Relaxed structures from a DFT study of SiN(CH3)2 adsorbed on Si-terminated CoSi2(111)

They can include metastable forms and reference structures, such as a clean host or a free molecule. Learned potentials proposed many of the starting structures, and made any amorphous part.

A slab (C2Co36H6NSi73), relaxed in rev-vdW-DF2 with the first 54 atoms held:
118
Lattice="11.3475 0 0 -5.6737 9.8272 0 0 0 27.5" pbc="T T F"
Si 0 2.184 6
Si 3.783 2.184 6
Si 7.565 2.184 6
Si -1.891 5.46 6
Si 1.891 5.46 6
Si 5.674 5.46 6
Si -3.782 8.735 6
Si 0 8.735 6
Si 3.783 8.735 6
Co 1.891 1.092 6.772
Co 5.674 1.092 6.772
Co 9.456 1.092 6.772
Co 0 4.368 6.772
Co 3.783 4.368 6.772
Co 7.565 4.368 6.772
Co -1.891 7.643 6.772
Co 1.891 7.643 6.772
Co 5.674 7.643 6.772
Si 0 0 7.544
Si 3.783 0 7.544
Si 7.565 0 7.544
Si -1.891 3.276 7.544
Si 1.891 3.276 7.544
Si 5.674 3.276 7.544
Si -3.783 6.552 7.544
Si 0 6.552 7.544
Si 3.783 6.552 7.544
Si 1.891 1.092 9.088
Si 5.674 1.092 9.088
Si 9.456 1.092 9.088
Si 0 4.368 9.088
Si 3.783 4.368 9.088
Si 7.565 4.368 9.088
Si -1.891 7.643 9.088
Si 1.891 7.643 9.088
Si 5.674 7.643 9.088
Co 0 0 9.861
Co 3.783 0 9.861
Co 7.565 0 9.861
Co -1.891 3.276 9.861
Co 1.891 3.276 9.861
Co 5.674 3.276 9.861
Co -3.783 6.552 9.861
Co 0 6.552 9.861
Co 3.783 6.552 9.861
Si 0 2.184 10.633
Si 3.783 2.184 10.633
Si 7.565 2.184 10.633
Si -1.891 5.46 10.633
Si 1.891 5.46 10.633
Si 5.674 5.46 10.633
Si -3.782 8.735 10.633
Si 0 8.735 10.633
Si 3.783 8.735 10.633
Si -1.862 3.259 12.192
Si 1.926 3.259 12.183
Si 5.718 3.26 12.195
Si -3.747 6.521 12.195
Si 0.038 6.531 12.192
Si 3.816 6.532 12.196
Si -5.642 9.806 12.183
Si -1.854 9.806 12.183
Si 1.928 9.805 12.192
Co 0.018 2.174 12.935
Co 3.83 2.178 12.928
Co 7.599 2.161 12.94
Co -1.854 5.442 12.94
Co 5.704 5.442 12.943
Co -3.753 8.697 12.928
Co 0.037 8.714 12.942
Co 1.923 5.441 12.955
Co 3.815 8.718 12.955
Si 1.923 1.073 13.625
Si 5.695 1.075 13.711
Si 9.482 1.077 13.718
Si 0.026 4.352 13.718
Si 3.808 4.353 13.724
Si 7.593 4.352 13.711
Si -1.866 7.634 13.711
Si 1.915 7.63 13.719
Si 5.7 7.629 13.723
Si 0.024 2.17 15.251
Si 3.801 2.164 15.255
Si 7.59 2.154 15.255
Si 5.692 5.449 15.257
Si -1.852 5.454 15.255
Si 1.921 5.454 15.268
Si -3.756 8.729 15.255
Si 0.033 8.716 15.263
Si 3.802 8.713 15.268
Co 1.921 1.075 15.886
Co 5.679 1.072 16.015
Co 9.494 1.072 16.029
Co 0.036 4.345 16.029
Co 3.802 4.345 16.037
Co 7.594 4.352 16.012
Co 1.919 7.628 16.029
Co 5.703 7.639 16.036
Co -1.871 7.651 16.016
Si 7.573 0.003 16.689
Si -1.879 3.269 16.671
Si 5.707 3.264 16.66
Si -3.756 6.53 16.66
Si 0.002 6.544 16.689
Si 3.813 6.534 16.696
Si 3.777 0.004 16.783
Si 1.925 3.265 16.766
Si -5.647 9.803 16.767
Si 1.535 1.299 18.194
N 3.196 0.345 18.619
H 4.289 2.154 18.856
H -3.5 8.322 18.862
C 4.115 1.216 19.398
C -2.773 8.943 19.402
H 5.08 0.706 19.543
H -1.85 8.361 19.547
H 3.66 1.442 20.376
H -3.196 9.227 20.378

A slab (C2Co36H6NSi73), relaxed in rev-vdW-DF2 with the first 54 atoms held:
118
Lattice="11.3475 0 0 -5.6737 9.8272 0 0 0 27.5" pbc="T T F"
Si 0 2.184 6
Si 3.783 2.184 6
Si 7.565 2.184 6
Si -1.891 5.46 6
Si 1.891 5.46 6
Si 5.674 5.46 6
Si -3.782 8.735 6
Si 0 8.735 6
Si 3.783 8.735 6
Co 1.891 1.092 6.772
Co 5.674 1.092 6.772
Co 9.456 1.092 6.772
Co 0 4.368 6.772
Co 3.783 4.368 6.772
Co 7.565 4.368 6.772
Co -1.891 7.643 6.772
Co 1.891 7.643 6.772
Co 5.674 7.643 6.772
Si 0 0 7.544
Si 3.783 0 7.544
Si 7.565 0 7.544
Si -1.891 3.276 7.544
Si 1.891 3.276 7.544
Si 5.674 3.276 7.544
Si -3.783 6.552 7.544
Si 0 6.552 7.544
Si 3.783 6.552 7.544
Si 1.891 1.092 9.088
Si 5.674 1.092 9.088
Si 9.456 1.092 9.088
Si 0 4.368 9.088
Si 3.783 4.368 9.088
Si 7.565 4.368 9.088
Si -1.891 7.643 9.088
Si 1.891 7.643 9.088
Si 5.674 7.643 9.088
Co 0 0 9.861
Co 3.783 0 9.861
Co 7.565 0 9.861
Co -1.891 3.276 9.861
Co 1.891 3.276 9.861
Co 5.674 3.276 9.861
Co -3.783 6.552 9.861
Co 0 6.552 9.861
Co 3.783 6.552 9.861
Si 0 2.184 10.633
Si 3.783 2.184 10.633
Si 7.565 2.184 10.633
Si -1.891 5.46 10.633
Si 1.891 5.46 10.633
Si 5.674 5.46 10.633
Si -3.782 8.735 10.633
Si 0 8.735 10.633
Si 3.783 8.735 10.633
Si -1.876 3.253 12.197
Si 1.904 3.268 12.177
Si 5.696 3.265 12.177
Si -3.772 6.541 12.197
Si 3.804 6.54 12.186
Si 0.037 6.55 12.2
Si -5.656 9.813 12.186
Si -1.872 9.809 12.177
Si 1.914 9.814 12.188
Co 0.025 2.167 12.948
Co 3.798 2.172 12.887
Co -1.866 5.451 12.921
Co 3.801 8.722 12.937
Co 7.567 2.167 12.956
Co 1.927 5.441 12.96
Co 5.68 5.438 12.957
Co -3.765 8.732 12.951
Co 0.019 8.744 12.961
Si 1.896 1.077 13.731
Si 9.468 1.079 13.713
Si 0.018 4.358 13.717
Si 7.585 4.362 13.716
Si -1.875 7.636 13.719
Si 1.909 7.637 13.719
Si 5.683 7.634 13.716
Si 5.687 1.087 13.752
Si 3.8 4.358 13.751
Si 3.772 2.167 15.065
Si -1.867 5.462 15.223
Si 0.015 2.161 15.256
Si 7.555 2.168 15.266
Si 1.935 5.442 15.274
Si 5.665 5.444 15.267
Si -3.785 8.742 15.258
Si 3.794 8.729 15.259
Si 0.015 8.764 15.275
Co 9.456 1.09 16.019
Co -0.006 4.377 16.028
Co 7.62 4.389 16.022
Co -1.877 7.618 16.029
Co 1.897 7.638 16.025
Co 5.68 7.63 16.022
Co 1.97 1.129 16.11
Co 5.575 1.164 16.16
Co 3.804 4.231 16.159
Si 7.558 0.006 16.71
Si -1.876 3.271 16.689
Si 1.781 3.316 16.727
Si 0.007 6.55 16.695
Si 3.789 6.533 16.711
Si -3.773 6.558 16.691
Si -1.906 9.7 16.728
Si -5.669 9.824 16.705
Si 5.841 3.367 16.753
Si 3.849 2.211 17.58
N 3.903 2.256 19.31
H 4.931 0.424 19.505
H 2.97 4.141 19.468
C 3.091 3.215 20.048
C 4.227 1.055 20.068
H 3.327 0.451 20.3
H 2.084 2.817 20.285
H 4.706 1.337 21.02
H 3.592 3.467 20.998

A slab (C2Co36H6NSi73), relaxed in rev-vdW-DF2 with the first 54 atoms held:
118
Lattice="11.3475 0 0 -5.6737 9.8272 0 0 0 27.5" pbc="T T F"
Si 0 2.184 6
Si 3.783 2.184 6
Si 7.565 2.184 6
Si -1.891 5.46 6
Si 1.891 5.46 6
Si 5.674 5.46 6
Si -3.782 8.735 6
Si 0 8.735 6
Si 3.783 8.735 6
Co 1.891 1.092 6.772
Co 5.674 1.092 6.772
Co 9.456 1.092 6.772
Co 0 4.368 6.772
Co 3.783 4.368 6.772
Co 7.565 4.368 6.772
Co -1.891 7.643 6.772
Co 1.891 7.643 6.772
Co 5.674 7.643 6.772
Si 0 0 7.544
Si 3.783 0 7.544
Si 7.565 0 7.544
Si -1.891 3.276 7.544
Si 1.891 3.276 7.544
Si 5.674 3.276 7.544
Si -3.783 6.552 7.544
Si 0 6.552 7.544
Si 3.783 6.552 7.544
Si 1.891 1.092 9.088
Si 5.674 1.092 9.088
Si 9.456 1.092 9.088
Si 0 4.368 9.088
Si 3.783 4.368 9.088
Si 7.565 4.368 9.088
Si -1.891 7.643 9.088
Si 1.891 7.643 9.088
Si 5.674 7.643 9.088
Co 0 0 9.861
Co 3.783 0 9.861
Co 7.565 0 9.861
Co -1.891 3.276 9.861
Co 1.891 3.276 9.861
Co 5.674 3.276 9.861
Co -3.783 6.552 9.861
Co 0 6.552 9.861
Co 3.783 6.552 9.861
Si 0 2.184 10.633
Si 3.783 2.184 10.633
Si 7.565 2.184 10.633
Si -1.891 5.46 10.633
Si 1.891 5.46 10.633
Si 5.674 5.46 10.633
Si -3.782 8.735 10.633
Si 0 8.735 10.633
Si 3.783 8.735 10.633
Si -1.871 3.262 12.186
Si 1.911 3.261 12.177
Si 5.697 3.262 12.188
Si -3.763 6.519 12.2
Si 0.013 6.544 12.177
Si 3.808 6.543 12.177
Si -5.659 9.822 12.197
Si -1.863 9.824 12.198
Si 1.913 9.818 12.186
Co 7.586 2.173 12.937
Co 1.909 5.451 12.887
Co -3.762 8.717 12.922
Co 0.028 8.721 12.948
Co 0.022 2.188 12.957
Co 3.798 2.19 12.956
Co -1.857 5.437 12.959
Co 5.676 5.438 12.961
Co 3.795 8.721 12.951
Si 1.907 1.076 13.716
Si 5.691 1.087 13.713
Si 9.469 1.087 13.715
Si 7.58 4.355 13.719
Si -1.874 7.631 13.718
Si 1.907 7.646 13.732
Si 5.689 7.632 13.719
Si 0.018 4.356 13.751
Si 3.793 4.358 13.752
Si 1.9 5.475 15.065
Si -3.771 8.711 15.223
Si 0.01 2.197 15.266
Si 3.792 2.199 15.266
Si 7.577 2.176 15.259
Si -1.854 5.429 15.274
Si 5.656 5.431 15.275
Si 0.028 8.732 15.257
Si 3.776 8.732 15.259
Co 1.901 1.032 16.021
Co 5.676 1.091 16.019
Co 9.471 1.091 16.021
Co 7.573 4.364 16.025
Co -1.901 7.642 16.029
Co 5.704 7.642 16.029
Co 1.9 7.554 16.112
Co 0.128 4.415 16.157
Co 3.67 4.415 16.16
Si -1.872 3.278 16.711
Si 5.665 3.277 16.71
Si -3.776 6.544 16.695
Si -0.089 6.623 16.73
Si 3.887 6.627 16.73
Si -1.879 9.815 16.689
Si 1.897 9.823 16.705
Si 5.673 9.815 16.691
Si 1.896 3.084 16.751
Si 1.902 5.387 17.579
N 1.898 5.293 19.308
H -0.203 5.234 19.477
H 3.997 5.223 19.482
C 0.676 5.539 20.062
C 3.118 5.531 20.066
H 0.561 6.606 20.335
H 3.239 6.598 20.34
H 0.692 4.946 20.993
H 3.097 4.938 20.995

A slab (C2Co36H6NSi73), relaxed in rev-vdW-DF2 with the first 54 atoms held:
118
Lattice="11.3475 0 0 -5.6737 9.8272 0 0 0 27.5" pbc="T T F"
Si 0 2.184 6
Si 3.783 2.184 6
Si 7.565 2.184 6
Si -1.891 5.46 6
Si 1.891 5.46 6
Si 5.674 5.46 6
Si -3.782 8.735 6
Si 0 8.735 6
Si 3.783 8.735 6
Co 1.891 1.092 6.772
Co 5.674 1.092 6.772
Co 9.456 1.092 6.772
Co 0 4.368 6.772
Co 3.783 4.368 6.772
Co 7.565 4.368 6.772
Co -1.891 7.643 6.772
Co 1.891 7.643 6.772
Co 5.674 7.643 6.772
Si 0 0 7.544
Si 3.783 0 7.544
Si 7.565 0 7.544
Si -1.891 3.276 7.544
Si 1.891 3.276 7.544
Si 5.674 3.276 7.544
Si -3.783 6.552 7.544
Si 0 6.552 7.544
Si 3.783 6.552 7.544
Si 1.891 1.092 9.088
Si 5.674 1.092 9.088
Si 9.456 1.092 9.088
Si 0 4.368 9.088
Si 3.783 4.368 9.088
Si 7.565 4.368 9.088
Si -1.891 7.643 9.088
Si 1.891 7.643 9.088
Si 5.674 7.643 9.088
Co 0 0 9.861
Co 3.783 0 9.861
Co 7.565 0 9.861
Co -1.891 3.276 9.861
Co 1.891 3.276 9.861
Co 5.674 3.276 9.861
Co -3.783 6.552 9.861
Co 0 6.552 9.861
Co 3.783 6.552 9.861
Si 0 2.184 10.633
Si 3.783 2.184 10.633
Si 7.565 2.184 10.633
Si -1.891 5.46 10.633
Si 1.891 5.46 10.633
Si 5.674 5.46 10.633
Si -3.782 8.735 10.633
Si 0 8.735 10.633
Si 3.783 8.735 10.633
Si -1.866 3.267 12.177
Si 1.914 3.253 12.198
Si 5.69 3.266 12.177
Si -3.762 6.54 12.186
Si 0.005 6.548 12.198
Si 3.813 6.543 12.198
Si -5.649 9.813 12.187
Si -1.872 9.815 12.186
Si 1.911 9.809 12.177
Co 0.01 2.168 12.95
Co 7.584 2.173 12.886
Co 1.907 5.45 12.922
Co -3.76 8.722 12.937
Co 3.801 8.734 12.95
Co 3.816 2.166 12.954
Co -1.888 5.441 12.962
Co 5.705 5.439 12.954
Co 0.018 8.742 12.962
Si 1.908 1.079 13.713
Si 9.478 1.079 13.734
Si 0.013 4.359 13.72
Si 3.794 4.361 13.714
Si 7.577 4.359 13.75
Si -1.879 7.636 13.721
Si 1.905 7.636 13.72
Si 5.693 7.635 13.713
Si 5.688 1.086 13.75
Si 7.59 2.17 15.064
Si 1.887 5.461 15.223
Si 0.001 2.162 15.258
Si 3.81 2.166 15.264
Si -1.913 5.443 15.276
Si 5.702 5.444 15.264
Si -3.772 8.729 15.259
Si 3.802 8.745 15.258
Si 0.003 8.762 15.276
Co 1.905 1.091 16.018
Co 0.024 4.377 16.029
Co 3.747 4.388 16.022
Co -1.882 7.638 16.028
Co 1.895 7.616 16.029
Co 5.682 7.631 16.018
Co 9.387 1.131 16.117
Co 5.787 1.163 16.156
Co 7.559 4.234 16.155
Si 3.799 0.007 16.71
Si -1.77 3.323 16.731
Si 1.887 3.271 16.69
Si 5.523 3.362 16.749
Si 0.002 6.549 16.695
Si 7.567 6.534 16.71
Si 3.784 6.557 16.69
Si 1.912 9.697 16.731
Si -5.67 9.825 16.704
Si 7.523 2.208 17.578
N 7.426 2.26 19.306
H 6.283 0.496 19.471
H 8.454 4.092 19.484
C 6.995 1.091 20.061
C 8.258 3.181 20.068
H 7.844 0.438 20.344
H 9.231 2.732 20.349
H 6.488 1.415 20.985
H 7.734 3.473 20.993

A slab (C2Co36H6NSi73), relaxed in rev-vdW-DF2 with the first 54 atoms held:
118
Lattice="11.3475 0 0 -5.6737 9.8272 0 0 0 27.5" pbc="T T F"
Si 0 2.184 6
Si 3.783 2.184 6
Si 7.565 2.184 6
Si -1.891 5.46 6
Si 1.891 5.46 6
Si 5.674 5.46 6
Si -3.782 8.735 6
Si 0 8.735 6
Si 3.783 8.735 6
Co 1.891 1.092 6.772
Co 5.674 1.092 6.772
Co 9.456 1.092 6.772
Co 0 4.368 6.772
Co 3.783 4.368 6.772
Co 7.565 4.368 6.772
Co -1.891 7.643 6.772
Co 1.891 7.643 6.772
Co 5.674 7.643 6.772
Si 0 0 7.544
Si 3.783 0 7.544
Si 7.565 0 7.544
Si -1.891 3.276 7.544
Si 1.891 3.276 7.544
Si 5.674 3.276 7.544
Si -3.783 6.552 7.544
Si 0 6.552 7.544
Si 3.783 6.552 7.544
Si 1.891 1.092 9.088
Si 5.674 1.092 9.088
Si 9.456 1.092 9.088
Si 0 4.368 9.088
Si 3.783 4.368 9.088
Si 7.565 4.368 9.088
Si -1.891 7.643 9.088
Si 1.891 7.643 9.088
Si 5.674 7.643 9.088
Co 0 0 9.861
Co 3.783 0 9.861
Co 7.565 0 9.861
Co -1.891 3.276 9.861
Co 1.891 3.276 9.861
Co 5.674 3.276 9.861
Co -3.783 6.552 9.861
Co 0 6.552 9.861
Co 3.783 6.552 9.861
Si 0 2.184 10.633
Si 3.783 2.184 10.633
Si 7.565 2.184 10.633
Si -1.891 5.46 10.633
Si 1.891 5.46 10.633
Si 5.674 5.46 10.633
Si -3.782 8.735 10.633
Si 0 8.735 10.633
Si 3.783 8.735 10.633
Si -1.865 3.261 12.172
Si 1.918 3.259 12.193
Si 5.697 3.259 12.172
Si -3.756 6.534 12.191
Si 0.034 6.534 12.193
Si 3.802 6.534 12.193
Si -5.649 9.817 12.19
Si -1.863 9.813 12.189
Si 1.918 9.814 12.193
Co 7.587 2.165 12.943
Co -1.854 5.448 12.941
Co 1.915 5.439 12.948
Co 5.684 5.445 12.94
Co -3.759 8.722 12.944
Co 0.023 8.72 12.937
Co 3.807 8.722 12.935
Co 0.022 2.174 12.95
Co 3.808 2.17 12.952
Si 1.909 1.082 13.71
Si 5.698 1.083 13.712
Si 9.47 1.084 13.708
Si 0.018 4.352 13.734
Si 3.801 4.351 13.732
Si 7.584 4.354 13.652
Si -1.87 7.633 13.714
Si 1.91 7.631 13.716
Si 5.688 7.631 13.712
Si -3.763 8.744 15.25
Si 0.024 8.734 15.248
Si 3.797 8.735 15.247
Si 0.032 2.172 15.258
Si 3.786 2.17 15.257
Si 7.583 2.23 15.259
Si 1.909 5.433 15.264
Si -1.851 5.454 15.252
Si 5.669 5.455 15.252
Co 1.907 1.086 16.026
Co 5.697 1.098 16.011
Co 9.464 1.098 16.007
Co 7.581 4.466 15.95
Co -1.861 7.644 16.026
Co 1.91 7.626 16.023
Co 5.676 7.643 16.023
Co 0 4.353 16.058
Co 3.817 4.351 16.057
Si -3.77 6.618 16.642
Si 1.903 3.279 16.698
Si 0.02 6.554 16.695
Si 3.788 6.554 16.699
Si -1.868 9.826 16.679
Si 1.903 9.811 16.65
Si 5.672 9.826 16.681
Si -1.846 3.238 16.808
Si 5.655 3.235 16.813
Si 7.58 3.854 18.092
N 7.58 4.712 19.573
H 5.477 4.739 19.702
H -1.663 4.756 19.687
H -2.469 6.282 20.142
C -2.538 5.18 20.2
C 6.352 5.169 20.209
H 6.274 6.27 20.155
H -2.507 4.884 21.262
H 6.33 4.869 21.271
